Relaxed point defects in Bi3Ga5O12 (Ia-3d)

Each is one defect in a periodic cell, named by the atoms that it adds and removes. Nearby atoms may have rearranged, and its site needn't be the most stable one. Unless it was free, the lattice is the bulk crystal's, which may come from another functional.

One interstitial C atom (Bi12CGa20O48, charge +1, atomic moments summing to 0.7 μB), loosely relaxed in r2SCAN:
81
Lattice="6.267 6.267 -6.267 6.267 6.267 6.267 6.267 -6.267 -6.267" pbc="T T T"
Ga 12.484 0.002 -12.414
O 12.133 0.7 -10.658
Ga 10.935 0.004 -9.441
Ga 15.64 3.136 -9.383
O 13.828 2.511 -9.016
O 9.774 1.306 -8.78
Ga 12.582 3.229 -7.843
O 8.688 4.023 -7.81
O 8.086 -0.359 -6.908
O 11.781 1.987 -6.755
O 6.923 -4.408 -6.625
Ga 12.42 0.223 -6.586
O 13.215 4.47 -6.634
Ga 9.365 -1.571 -6.303
Ga 9.437 4.745 -6.266
Bi 9.361 1.539 -6.198
Bi 15.666 4.69 -6.157
O 10.599 -0.27 -5.796
O 6.865 1.856 -5.848
O 8.115 5.865 -5.568
O 14.364 6.685 -5.539
O 8.757 -2.725 -4.987
O 10.055 3.551 -5
O 15.049 2.719 -4.943
O 12.989 0.689 -4.808
Bi 6.31 -3.126 -4.675
Ga 6.229 3.113 -4.657
Bi 12.455 3.27 -4.694
O 6.668 -0.641 -4.42
O 12.142 5.594 -4.4
O 9.003 1.303 -3.898
O 15.999 4.989 -3.757
O 9.769 7.535 -3.74
O 7.525 3.712 -3.479
O 13.831 8.777 -3.491
O 4.993 2.486 -3.398
Ga 3.216 -3.157 -3.191
Ga 7.863 0.029 -3.159
Bi 7.887 6.253 -3.15
Bi 4.711 -0.045 -3.12
Ga 9.398 3.108 -3.14
Ga 10.967 6.268 -3.123
Bi 14.114 6.332 -3.126
Bi 11.008 -0.076 -2.972
O 5.051 -2.449 -2.761
O 11.252 2.47 -2.761
O 13.78 3.75 -2.75
O 9.025 -1.251 -2.483
O 9.799 4.961 -2.516
O 2.684 1.063 -2.384
O 5.841 5.584 -1.916
O 6.748 0.758 -1.832
O 12.114 6.95 -1.837
Bi 6.296 3.037 -1.61
Ga 12.52 3.096 -1.559
Bi 12.398 9.349 -1.482
O 8.737 2.732 -1.289
O 3.694 3.465 -1.291
O 10.038 9.027 -1.234
O 8.1 6.68 -0.797
O 4.485 -0.353 -0.614
O 10.639 0.376 -0.594
O 11.841 4.428 -0.414
Ga 6.293 0.047 0.017
Bi 3.075 1.556 -0.043
Ga 9.362 1.56 0
Bi 9.549 4.69 -0.015
Ga 12.52 6.279 0.009
Ga 9.341 7.809 0.004
O 5.653 1.906 0.417
O 11.777 10.658 0.514
O 10.667 6.657 0.632
O 6.806 4.777 0.917
O 10.107 2.722 1.228
Ga 6.22 3.096 1.665
C 6.809 5.721 1.958
O 9.316 4.921 2.342
O 4.929 3.719 2.831
Ga 9.328 9.327 3.166
Ga 7.997 5.682 3.554
O 6.478 5.587 4.654

One interstitial C atom (Bi12CGa20O48, charge +3, atomic moments summing to 0.7 μB), loosely relaxed in r2SCAN:
81
Lattice="6.267 6.267 -6.267 6.267 6.267 6.267 6.267 -6.267 -6.267" pbc="T T T"
O 11.79 0.686 -10.778
C 10.799 1.406 -10.443
O 10.301 1.382 -9.266
O 13.816 2.515 -9.007
Ga 10.544 -0.651 -8.565
Ga 12.484 3.139 -7.857
O 8.749 3.532 -7.476
O 8.048 -0.362 -6.795
O 6.919 -4.381 -6.656
O 11.903 1.835 -6.665
O 13.134 4.41 -6.651
Ga 12.537 6.247 -6.252
Ga 9.396 -1.511 -6.238
Ga 9.383 4.736 -6.218
Bi 15.686 4.679 -6.226
Bi 9.299 1.571 -6.073
O 6.899 1.892 -5.84
O 8.091 5.971 -5.638
O 14.401 6.624 -5.648
O 10.695 -0.379 -5.544
O 8.759 -2.674 -4.954
O 14.964 2.7 -5.009
O 10.026 3.552 -4.955
Bi 6.539 -2.833 -4.731
Bi 12.527 3.085 -4.746
Ga 6.248 3.207 -4.673
O 6.68 -0.605 -4.393
O 12.951 0.692 -4.439
O 12.173 5.651 -4.357
O 8.991 1.308 -3.802
O 16.069 4.885 -3.845
O 9.753 7.561 -3.82
O 4.984 2.467 -3.527
O 7.559 3.836 -3.513
O 13.964 8.792 -3.51
Bi 10.995 -0.068 -3.171
Ga 7.865 0.004 -3.087
Bi 4.722 0.094 -3.123
Ga 9.413 3.179 -3.129
Bi 14.018 6.191 -3.144
Bi 7.776 6.258 -3.106
Ga 10.929 6.312 -3.132
Ga 9.433 9.393 -3.093
Ga 3.072 -2.873 -2.985
O 4.945 -2.405 -2.771
O 11.221 2.52 -2.737
O 13.806 3.841 -2.739
O 9.039 -1.283 -2.486
O 2.757 1.314 -2.457
O 9.7 5.074 -2.441
O 12.159 6.928 -1.882
O 6.676 0.657 -1.831
O 6.016 5.553 -1.781
Ga 12.507 3.155 -1.574
Bi 6.346 3.075 -1.511
Bi 12.533 9.41 -1.547
O 3.851 3.715 -1.352
O 8.732 2.764 -1.3
O 10.107 9.004 -1.28
O 10.686 0.318 -0.777
O 8.19 6.593 -0.668
O 4.383 -0.331 -0.588
O 11.897 4.454 -0.378
Ga 12.557 0.037 -0.164
Ga 9.349 1.447 -0.235
Bi 3.156 1.546 0.03
Bi 9.386 4.78 -0.021
Ga 6.286 6.265 0.04
Ga 12.498 6.33 -0.015
Ga 9.412 7.852 -0.019
O 5.667 1.853 0.425
O 6.98 4.415 0.422
O 11.933 10.735 0.351
O 10.667 6.652 0.639
O 10.263 2.298 1.26
Ga 6.344 3.129 1.603
O 9.038 5.06 2.427
O 5.019 3.766 2.754
Ga 7.855 6.332 3.102
Ga 9.36 9.356 3.081
O 6.7 5.6 4.344

One interstitial Na atom (Bi12Ga20NaO48, charge +1), loosely relaxed in r2SCAN:
81
Lattice="6.267 6.267 -6.267 6.267 6.267 6.267 6.267 -6.267 -6.267" pbc="T T T"
O 12.138 0.652 -10.78
Ga 11.391 -0.908 -10.104
O 13.805 2.524 -9.017
Na 11.553 1.316 -8.82
O 9.486 1.402 -8.634
Ga 12.635 3.289 -7.789
O 8.698 3.606 -7.505
O 8.117 -0.419 -6.946
O 6.98 -4.365 -6.664
O 11.951 1.873 -6.732
O 13.27 4.504 -6.613
Ga 6.33 -6.189 -6.31
Ga 9.438 -1.559 -6.319
Bi 9.366 1.592 -6.33
Bi 15.567 4.681 -6.345
Ga 9.434 4.728 -6.237
O 6.983 1.793 -5.913
O 10.724 -0.376 -5.707
O 8.157 5.911 -5.598
O 14.411 6.699 -5.601
O 5.615 4.487 -5.496
O 8.77 -2.714 -4.994
O 14.986 2.709 -5.014
O 10.083 3.532 -4.977
Bi 6.356 -3.017 -4.73
Ga 6.374 2.969 -4.687
Bi 12.5 3.166 -4.667
O 12.126 5.592 -4.454
O 6.674 -0.673 -4.43
O 12.91 0.655 -4.394
O 9.027 1.264 -3.753
O 15.923 4.906 -3.801
O 9.815 7.56 -3.762
O 5.015 2.495 -3.51
O 7.614 3.724 -3.529
O 13.698 8.872 -3.48
Bi 7.978 6.23 -3.156
Ga 9.399 -3.127 -3.134
Bi 4.696 -0.019 -3.088
Ga 7.833 0.006 -3.13
Bi 10.955 0.036 -3.114
Ga 9.431 3.117 -3.133
Ga 11.046 6.292 -3.146
Bi 14.229 6.283 -3.103
O 11.267 2.471 -2.751
O 13.791 3.729 -2.775
O 5.008 -2.504 -2.706
O 8.983 -1.289 -2.457
O 2.762 1.247 -2.475
O 9.831 5.012 -2.508
O 5.874 5.428 -2.109
O 6.661 0.645 -1.844
O 12.157 7.004 -1.847
Bi 6.304 3.129 -1.584
Ga 12.538 3.135 -1.57
Bi 12.523 9.376 -1.626
O 8.815 2.767 -1.262
O 3.772 3.483 -1.309
O 10.014 9.02 -1.279
O 4.447 -0.379 -0.674
O 10.713 0.388 -0.68
O 8.102 6.634 -0.703
O 11.875 4.425 -0.409
Ga 6.279 0.067 0.043
Bi 3.163 1.59 -0.012
Ga 9.458 1.571 0.023
Bi 9.411 4.679 0.026
Ga 6.299 6.288 0.026
Ga 12.528 6.263 -0.032
Ga 9.394 7.806 -0.011
O 5.593 1.882 0.402
O 6.914 4.447 0.362
O 10.694 6.657 0.646
O 10.02 2.779 1.324
Ga 6.207 3.203 1.538
O 9.014 5.003 2.497
O 4.964 3.807 2.773
Ga 7.819 6.264 3.145
Ga 9.349 9.324 3.111
Ga 9.32 3.188 3.169
O 6.644 5.624 4.441

One interstitial Na atom (Bi12Ga20NaO48, charge -1), loosely relaxed in r2SCAN:
81
Lattice="6.267 6.267 -6.267 6.267 6.267 6.267 6.267 -6.267 -6.267" pbc="T T T"
O 11.995 0.728 -10.792
Ga 9.428 -3.075 -9.402
Ga 10.964 0.082 -9.443
O 13.798 2.661 -9.038
O 9.748 1.327 -8.768
O 11.918 -0.582 -8.012
Ga 12.525 3.153 -7.839
O 8.728 3.524 -7.55
O 8.114 -0.387 -6.945
O 13.207 4.415 -6.653
O 6.927 -4.391 -6.642
O 11.829 1.897 -6.645
Ga 9.379 -1.567 -6.267
Bi 9.393 1.571 -6.295
Ga 9.411 4.707 -6.284
Bi 15.682 4.703 -6.264
Ga 12.441 0.044 -6.185
O 6.893 1.825 -5.927
O 8.141 5.908 -5.793
O 10.627 -0.373 -5.564
O 14.423 6.652 -5.617
O 8.743 -2.756 -5.007
O 15.041 2.792 -4.957
O 10.107 3.512 -5.029
Bi 6.106 -2.976 -4.717
Ga 6.246 3.088 -4.738
Bi 12.545 3.163 -4.703
O 12.185 5.634 -4.461
O 6.648 -0.629 -4.442
O 12.897 0.697 -4.379
Na 7.836 7.537 -4.402
O 9.942 7.66 -3.86
O 9.043 1.244 -3.832
O 16.059 5.023 -3.795
O 7.638 3.606 -3.661
O 4.987 2.485 -3.534
O 13.782 8.75 -3.523
Ga 7.852 -0.012 -3.156
Bi 4.705 0.058 -3.189
Ga 9.495 3.051 -3.177
Ga 10.971 6.31 -3.214
Ga 9.399 -3.111 -3.129
Bi 10.97 -0.015 -3.118
Bi 14.102 6.27 -3.134
O 11.307 2.431 -2.757
O 4.944 -2.45 -2.737
O 13.824 3.811 -2.745
O 9.033 -1.258 -2.47
O 2.758 1.304 -2.501
O 10.014 4.881 -2.549
Bi 7.833 5.644 -2.511
O 6.677 0.629 -1.88
O 12.142 6.93 -1.888
Ga 12.556 3.134 -1.566
Bi 12.523 9.399 -1.572
Bi 6.45 3.155 -1.541
O 8.82 2.634 -1.31
O 3.782 3.543 -1.296
O 10.062 9.014 -1.27
O 4.457 -0.394 -0.684
O 10.699 0.357 -0.693
O 8.035 6.79 -0.473
O 11.886 4.43 -0.41
Bi 3.297 1.583 -0.157
Ga 12.508 6.27 -0.059
Ga 6.315 -0.01 -0.032
Ga 9.471 1.532 0.021
Bi 9.231 4.675 -0.016
Ga 9.425 7.873 0.045
O 5.676 1.851 0.35
O 11.878 10.67 0.386
O 6.85 4.444 0.496
O 10.68 6.664 0.647
O 9.995 2.782 1.282
Ga 6.2 3.112 1.6
O 8.994 5.013 2.501
O 4.971 3.829 2.771
Ga 9.354 3.166 3.145
Ga 7.82 6.287 3.144
O 6.641 5.605 4.393
Ga 6.274 6.264 6.245

One interstitial Na atom (Bi12Ga20NaO48, atomic moments summing to 0.8 μB), loosely relaxed in r2SCAN:
81
Lattice="6.267 6.267 -6.267 6.267 6.267 6.267 6.267 -6.267 -6.267" pbc="T T T"
O 12.117 0.576 -10.765
Ga 11.462 -1.023 -10.012
O 13.808 2.509 -9.017
Na 11.518 1.307 -8.819
O 9.465 1.411 -8.601
Ga 12.634 3.289 -7.795
O 8.695 3.62 -7.494
O 8.122 -0.404 -6.926
O 6.951 -4.391 -6.656
O 11.949 1.905 -6.712
O 13.26 4.513 -6.622
Ga 9.437 -1.554 -6.307
Bi 9.332 1.604 -6.31
Bi 15.603 4.701 -6.342
Ga 9.439 4.736 -6.229
O 6.955 1.826 -5.877
O 10.707 -0.374 -5.654
O 8.151 5.91 -5.596
O 14.405 6.704 -5.602
O 8.769 -2.727 -5.004
O 15.001 2.722 -5.023
O 10.104 3.542 -4.973
Bi 6.311 -3.041 -4.728
Ga 6.317 3.063 -4.672
Bi 12.504 3.169 -4.684
O 12.126 5.612 -4.456
O 6.673 -0.67 -4.424
O 12.916 0.658 -4.424
O 15.93 4.925 -3.814
O 9.817 7.554 -3.777
O 9.04 1.255 -3.746
O 4.974 2.348 -3.547
O 7.664 3.707 -3.536
O 13.73 8.841 -3.509
Bi 10.96 0.006 -3.165
Ga 9.396 -3.135 -3.145
Bi 4.702 0.04 -3.121
Ga 7.833 0.009 -3.126
Ga 9.451 3.109 -3.118
Bi 7.966 6.223 -3.143
Ga 11.041 6.288 -3.137
Bi 14.219 6.304 -3.118
O 11.275 2.475 -2.755
O 13.797 3.737 -2.761
O 5.003 -2.553 -2.717
O 8.989 -1.293 -2.479
O 2.744 1.253 -2.478
O 9.836 5.009 -2.494
O 6.657 0.659 -1.852
O 5.931 5.576 -1.871
O 12.157 6.972 -1.833
Ga 12.543 3.128 -1.566
Bi 6.286 3.191 -1.578
Bi 12.517 9.402 -1.589
O 8.806 2.775 -1.254
O 3.788 3.509 -1.322
O 10.032 9.019 -1.297
O 4.442 -0.363 -0.659
O 10.69 0.396 -0.69
O 8.147 6.641 -0.68
O 11.891 4.415 -0.394
Ga 12.568 0.041 -0.052
Ga 6.277 0.075 0.028
Bi 3.151 1.582 -0.008
Ga 9.449 1.579 0.023
Bi 9.394 4.694 0.04
Ga 6.293 6.289 -0.013
Ga 12.536 6.269 -0.02
Ga 9.42 7.821 -0.014
O 5.589 1.897 0.379
O 6.937 4.432 0.381
O 11.864 10.691 0.475
O 10.7 6.651 0.649
O 10.047 2.763 1.331
Ga 6.227 3.183 1.545
O 9.002 4.998 2.476
O 4.962 3.805 2.752
Ga 7.817 6.265 3.124
Ga 9.343 9.334 3.105
Ga 9.317 3.194 3.174
O 6.65 5.622 4.414

One interstitial B atom (BBi12Ga20O48, charge +3), loosely relaxed in r2SCAN:
81
Lattice="6.267 6.267 -6.267 6.267 6.267 6.267 6.267 -6.267 -6.267" pbc="T T T"
O 11.817 0.944 -10.41
B 10.786 1.888 -9.945
Ga 10.985 -0.356 -9.263
O 11.197 3.171 -9.194
O 9.91 1.196 -8.984
O 13.909 2.501 -9.025
Ga 12.562 3.009 -7.864
O 8.734 3.56 -7.497
O 8.175 -0.35 -6.947
O 13.105 4.379 -6.74
O 6.916 -4.385 -6.64
O 11.936 1.78 -6.65
Ga 9.475 -1.522 -6.322
Ga 6.316 0.049 -6.31
Bi 15.674 4.703 -6.277
Ga 12.514 6.223 -6.288
Ga 9.361 4.751 -6.21
Bi 9.377 1.597 -6.132
O 6.96 1.877 -5.855
O 10.713 -0.377 -5.571
O 8.066 5.944 -5.552
O 14.357 6.607 -5.629
O 8.838 -2.675 -4.987
O 14.976 2.717 -4.994
O 10.011 3.546 -4.96
Bi 6.626 -2.89 -4.808
Bi 12.551 3.11 -4.739
Ga 6.314 3.171 -4.681
O 6.737 -0.611 -4.436
O 12.941 0.67 -4.403
O 12.161 5.604 -4.401
O 9.022 1.297 -3.81
O 16.028 4.878 -3.81
O 9.796 7.541 -3.768
O 4.997 2.44 -3.557
O 7.571 3.784 -3.469
O 13.765 8.771 -3.458
Bi 4.741 0.208 -3.225
Bi 14.077 6.222 -3.178
Ga 7.876 0.014 -3.09
Bi 10.997 -0.002 -3.142
Ga 9.416 3.144 -3.108
Ga 15.629 3.111 -3.134
Bi 7.898 6.317 -3.118
Ga 10.992 6.275 -3.126
Ga 9.461 9.413 -3.092
O 11.236 2.49 -2.755
O 13.801 3.784 -2.759
O 2.805 1.291 -2.484
O 9.046 -1.266 -2.448
O 9.756 5.042 -2.438
O 6.66 0.669 -1.856
O 12.171 6.955 -1.862
O 5.956 5.487 -1.775
Ga 12.513 3.131 -1.591
Bi 6.368 3.118 -1.515
Bi 12.479 9.39 -1.532
O 3.819 3.532 -1.307
O 10.1 9.01 -1.255
O 8.782 2.748 -1.232
O 4.383 -0.374 -0.64
O 10.7 0.382 -0.616
O 8.194 6.585 -0.646
O 11.946 4.457 -0.405
Ga 12.559 0.032 -0.084
Ga 9.379 1.519 0.01
Bi 3.244 1.569 -0.01
Bi 9.437 4.746 -0.02
Ga 9.415 7.843 0.011
Ga 6.295 6.234 0.053
O 5.598 1.831 0.423
O 6.973 4.391 0.431
O 11.901 10.774 0.483
O 10.72 6.674 0.652
O 10.012 2.513 1.481
Ga 6.241 3.132 1.582
O 9.033 5.072 2.453
O 4.994 3.794 2.778
Ga 7.844 6.325 3.145
Ga 9.125 3.386 3.216
O 6.684 5.627 4.401

One interstitial B atom (BBi12Ga20O48, charge +1), loosely relaxed in r2SCAN:
81
Lattice="6.267 6.267 -6.267 6.267 6.267 6.267 6.267 -6.267 -6.267" pbc="T T T"
O 12.351 0.039 -10.739
Ga 11.097 -0.079 -9.332
O 13.803 2.64 -9.071
O 9.918 1.27 -8.818
Ga 12.497 3.196 -7.849
O 8.776 3.51 -7.593
O 8.163 -0.327 -6.959
O 6.901 -4.448 -6.656
O 13.165 4.456 -6.674
O 11.936 1.9 -6.647
Ga 9.411 -1.52 -6.298
Ga 9.435 4.68 -6.32
Bi 15.631 4.725 -6.324
Bi 9.379 1.595 -6.247
Ga 12.488 0.022 -6.139
O 6.923 1.859 -5.906
O 14.367 6.728 -5.663
O 10.65 -0.346 -5.577
O 8.015 5.722 -5.641
O 8.749 -2.702 -5.022
O 15.027 2.848 -4.988
O 10.071 3.565 -4.99
Ga 6.111 3.117 -4.809
Bi 6.328 -2.947 -4.736
Bi 12.561 3.187 -4.716
O 6.698 -0.663 -4.452
O 12.196 5.651 -4.474
O 12.759 0.739 -4.279
B 7.371 5.549 -4.323
O 7.39 4.133 -3.874
O 9.877 7.62 -3.851
O 8.927 1.411 -3.817
O 16.112 4.99 -3.727
O 13.857 8.713 -3.57
O 4.958 2.459 -3.55
Ga 3.177 -3.153 -3.161
Ga 9.435 -3.016 -3.165
Ga 7.823 0.065 -3.151
Ga 11.046 6.279 -3.198
Bi 14.199 6.311 -3.185
Bi 4.695 0.071 -3.116
Bi 10.938 0.102 -3.106
Ga 9.451 3.219 -3.143
Ga 15.663 3.161 -3.141
O 4.988 -2.417 -2.784
O 11.238 2.505 -2.723
O 13.835 3.793 -2.731
O 8.97 -1.231 -2.486
O 2.745 1.289 -2.519
O 9.875 5.005 -2.508
Bi 8.236 6.691 -2.529
O 6.617 0.674 -1.884
O 12.185 6.938 -1.9
O 5.992 5.683 -1.721
Ga 12.553 3.13 -1.574
Bi 12.527 9.388 -1.621
Bi 6.285 3.227 -1.526
O 8.659 2.806 -1.372
O 3.807 3.504 -1.251
O 10.004 9.044 -1.294
O 4.378 -0.346 -0.67
O 10.636 0.457 -0.683
O 11.988 4.437 -0.386
Ga 12.433 0.013 -0.178
Ga 9.352 1.649 -0.058
Ga 12.558 6.293 -0.064
Ga 6.271 0.032 -0.04
Bi 3.133 1.618 -0.005
O 8.115 6.586 0.146
Ga 9.425 7.875 0.054
Bi 9.395 4.76 0.161
O 11.752 10.608 0.19
O 5.585 1.898 0.307
O 6.862 4.363 0.406
O 10.741 6.672 0.619
O 10.082 2.728 1.264
Ga 6.254 3.089 1.583
O 8.992 4.976 2.453
O 4.993 3.817 2.733
Ga 7.823 6.297 3.067
O 6.639 5.612 4.348

One interstitial B atom (BBi12Ga20O48, charge -1), loosely relaxed in r2SCAN:
81
Lattice="6.267 6.267 -6.267 6.267 6.267 6.267 6.267 -6.267 -6.267" pbc="T T T"
O 11.887 0.254 -11.108
B 11.471 1.503 -10.537
Ga 9.393 -3.08 -9.388
Ga 9.396 3.122 -9.318
Ga 10.927 0.222 -9.07
O 13.914 2.524 -8.967
O 9.438 1.296 -8.412
Ga 12.515 3.104 -7.874
O 8.732 3.594 -7.5
O 8.064 -0.453 -6.82
O 6.999 -4.368 -6.686
O 11.866 1.845 -6.683
O 13.187 4.383 -6.671
Ga 9.425 -1.568 -6.261
Ga 12.525 0.01 -6.251
Bi 15.743 4.705 -6.252
Bi 9.279 1.573 -6.186
Ga 9.432 4.717 -6.219
Ga 12.532 6.238 -6.248
O 6.905 1.893 -5.929
O 10.659 -0.353 -5.639
O 8.123 5.879 -5.612
O 14.379 6.604 -5.639
O 9.029 -2.846 -4.986
O 15.045 2.82 -4.994
O 10.063 3.566 -4.922
Ga 6.248 3.168 -4.726
Bi 12.503 3.162 -4.715
Bi 6.559 -2.939 -4.648
O 12.972 0.689 -4.468
O 6.579 -0.219 -4.354
O 12.083 5.57 -4.418
O 9.035 1.325 -3.668
O 9.749 7.489 -3.743
O 16.048 5.085 -3.587
O 13.871 8.753 -3.604
O 4.979 2.557 -3.529
O 7.53 3.802 -3.53
Bi 10.948 0.024 -3.154
Bi 7.771 6.277 -3.229
Bi 4.726 0.01 -3.09
Ga 7.84 0.062 -3.054
Ga 9.399 3.161 -3.088
Ga 10.946 6.234 -3.113
Bi 14.105 6.236 -3.138
Ga 9.477 9.384 -3.101
O 4.974 -2.399 -2.746
O 11.258 2.547 -2.733
O 13.795 3.812 -2.74
O 9.029 -1.261 -2.517
O 2.729 1.318 -2.528
O 9.661 5.038 -2.454
O 6.632 0.645 -1.789
O 5.879 5.519 -1.764
O 12.104 6.896 -1.83
Bi 6.23 3.19 -1.567
Bi 12.582 9.37 -1.592
Ga 12.526 3.177 -1.533
O 3.792 3.501 -1.268
O 10.072 9.034 -1.263
O 8.749 2.77 -1.229
O 10.65 0.4 -0.884
O 8.142 6.632 -0.657
O 4.441 -0.409 -0.629
O 11.76 4.442 -0.395
Ga 9.387 1.504 -0.056
Bi 3.192 1.567 -0.03
Bi 9.373 4.775 -0.003
Ga 12.484 6.282 0.013
Ga 9.369 7.874 -0.001
O 11.899 10.59 0.22
O 5.6 1.843 0.422
O 6.898 4.433 0.408
O 10.612 6.662 0.633
O 10.181 2.218 1.488
Ga 6.276 3.135 1.566
O 9.03 4.933 2.438
O 5.022 3.784 2.775
Ga 7.885 6.281 3.048
O 6.705 5.613 4.315
Ga 6.353 6.269 6.05

One interstitial B atom (BBi12Ga20O48, atomic moments summing to 0.7 μB), loosely relaxed in r2SCAN:
81
Lattice="6.267 6.267 -6.267 6.267 6.267 6.267 6.267 -6.267 -6.267" pbc="T T T"
O 12.361 0.019 -10.731
Ga 11.089 -0.083 -9.336
O 13.863 2.841 -9.101
O 9.903 1.262 -8.813
Ga 12.514 3.182 -7.85
O 8.784 3.507 -7.585
O 8.161 -0.323 -6.979
O 13.153 4.445 -6.651
O 6.9 -4.451 -6.649
O 11.928 1.888 -6.646
Ga 9.424 -1.51 -6.334
Bi 9.385 1.6 -6.254
Ga 9.436 4.678 -6.305
Bi 15.646 4.711 -6.304
Ga 12.479 -0.004 -6.147
O 6.926 1.866 -5.906
O 10.64 -0.345 -5.562
O 8.025 5.721 -5.616
O 14.343 6.724 -5.644
O 8.769 -2.676 -5.052
O 15.04 2.812 -5.036
O 10.074 3.551 -4.985
Ga 6.127 3.127 -4.803
Bi 6.334 -2.938 -4.731
Bi 12.552 3.181 -4.719
O 6.711 -0.655 -4.462
O 12.134 5.67 -4.442
O 12.768 0.731 -4.297
B 7.393 5.556 -4.288
O 7.393 4.139 -3.851
O 9.883 7.703 -3.888
O 8.924 1.419 -3.812
O 16.103 4.981 -3.752
O 4.962 2.464 -3.561
O 13.857 8.701 -3.569
Ga 3.182 -3.158 -3.166
Ga 9.473 -2.956 -3.188
Ga 15.664 3.141 -3.171
Ga 10.943 6.294 -3.154
Bi 14.154 6.309 -3.198
Bi 4.68 0.059 -3.126
Ga 7.821 0.07 -3.143
Bi 10.946 0.121 -3.091
Ga 9.46 3.204 -3.124
O 4.993 -2.432 -2.777
O 11.257 2.486 -2.722
O 13.842 3.777 -2.746
O 2.749 1.28 -2.563
O 9.017 -1.177 -2.482
O 9.862 4.943 -2.451
Bi 8.131 6.829 -2.482
O 6.606 0.635 -1.875
O 12.171 6.948 -1.904
O 5.87 5.558 -1.681
Ga 12.567 3.122 -1.575
Bi 12.532 9.394 -1.615
Bi 6.26 3.238 -1.532
O 8.666 2.772 -1.356
O 3.799 3.49 -1.271
O 10.051 9.103 -1.306
O 4.373 -0.353 -0.662
O 10.647 0.453 -0.661
O 12.006 4.44 -0.401
Ga 12.448 0.011 -0.166
Ga 12.56 6.299 -0.068
Ga 6.253 0.02 -0.026
Bi 3.158 1.626 0.043
Ga 9.346 1.63 -0.036
Ga 9.424 7.84 -0.035
Bi 9.429 4.735 0.085
O 8.111 6.527 0.134
O 11.767 10.613 0.195
O 5.571 1.891 0.315
O 6.86 4.343 0.399
O 10.746 6.671 0.614
O 10.096 2.704 1.272
Ga 6.262 3.079 1.579
O 9.005 4.962 2.47
O 5.029 3.858 2.725
Ga 7.827 6.281 3.047
O 6.652 5.622 4.356

One interstitial B atom (BBi12Ga20O48, charge +2, atomic moments summing to 0.8 μB), loosely relaxed in r2SCAN:
81
Lattice="6.267 6.267 -6.267 6.267 6.267 6.267 6.267 -6.267 -6.267" pbc="T T T"
O 12.372 0.025 -10.736
Ga 9.39 -3.104 -9.384
Ga 11.063 -0.089 -9.34
O 13.808 2.645 -9.018
O 9.918 1.278 -8.831
Ga 12.476 3.203 -7.825
O 8.79 3.516 -7.591
O 8.157 -0.329 -6.95
O 13.166 4.461 -6.662
O 6.897 -4.447 -6.642
O 11.898 1.903 -6.637
Ga 9.406 -1.514 -6.284
Ga 9.461 4.673 -6.315
Bi 15.621 4.734 -6.331
Ga 12.489 0.027 -6.17
Bi 9.386 1.603 -6.244
O 6.913 1.854 -5.901
O 14.375 6.712 -5.656
O 10.658 -0.346 -5.575
O 8.009 5.69 -5.65
O 8.742 -2.694 -5.007
O 15.017 2.818 -4.951
O 10.071 3.569 -4.967
Ga 6.069 3.084 -4.815
Bi 6.343 -2.925 -4.716
Bi 12.572 3.185 -4.699
O 12.188 5.657 -4.455
O 6.709 -0.661 -4.434
O 12.857 0.702 -4.354
B 7.297 5.439 -4.434
O 7.356 4.116 -3.888
O 8.949 1.411 -3.8
O 9.85 7.621 -3.832
O 16.097 4.983 -3.739
O 13.859 8.731 -3.569
O 4.948 2.458 -3.524
Ga 3.175 -3.146 -3.164
Ga 9.444 -3.03 -3.155
Bi 10.957 0.067 -3.161
Ga 11.022 6.288 -3.189
Bi 14.184 6.308 -3.174
Bi 4.701 0.057 -3.099
Ga 7.84 0.07 -3.132
Ga 9.493 3.208 -3.119
O 4.987 -2.405 -2.778
O 11.269 2.513 -2.724
O 13.837 3.807 -2.712
Bi 8.131 6.69 -2.573
O 9.01 -1.224 -2.485
O 2.745 1.292 -2.471
O 9.818 5.043 -2.487
O 6.635 0.686 -1.866
O 12.171 6.933 -1.887
O 5.978 5.687 -1.749
Ga 12.561 3.138 -1.555
Bi 12.528 9.37 -1.616
Bi 6.284 3.198 -1.523
O 8.683 2.818 -1.358
O 10.001 8.989 -1.296
O 3.812 3.509 -1.236
O 4.386 -0.336 -0.651
O 10.622 0.441 -0.689
O 11.962 4.439 -0.367
Ga 12.416 0.032 -0.213
O 8.134 6.657 -0.23
Ga 9.353 1.64 -0.051
Ga 12.56 6.294 -0.052
Ga 6.272 0.036 -0.02
Bi 3.139 1.633 -0.01
Bi 9.417 4.728 0.137
Ga 9.475 7.897 0.119
O 11.746 10.606 0.193
O 5.601 1.92 0.315
O 6.897 4.403 0.398
O 10.741 6.668 0.668
O 10.076 2.752 1.249
Ga 6.275 3.128 1.579
O 9.001 4.999 2.437
O 4.996 3.829 2.731
Ga 7.841 6.293 3.104
O 6.634 5.613 4.344
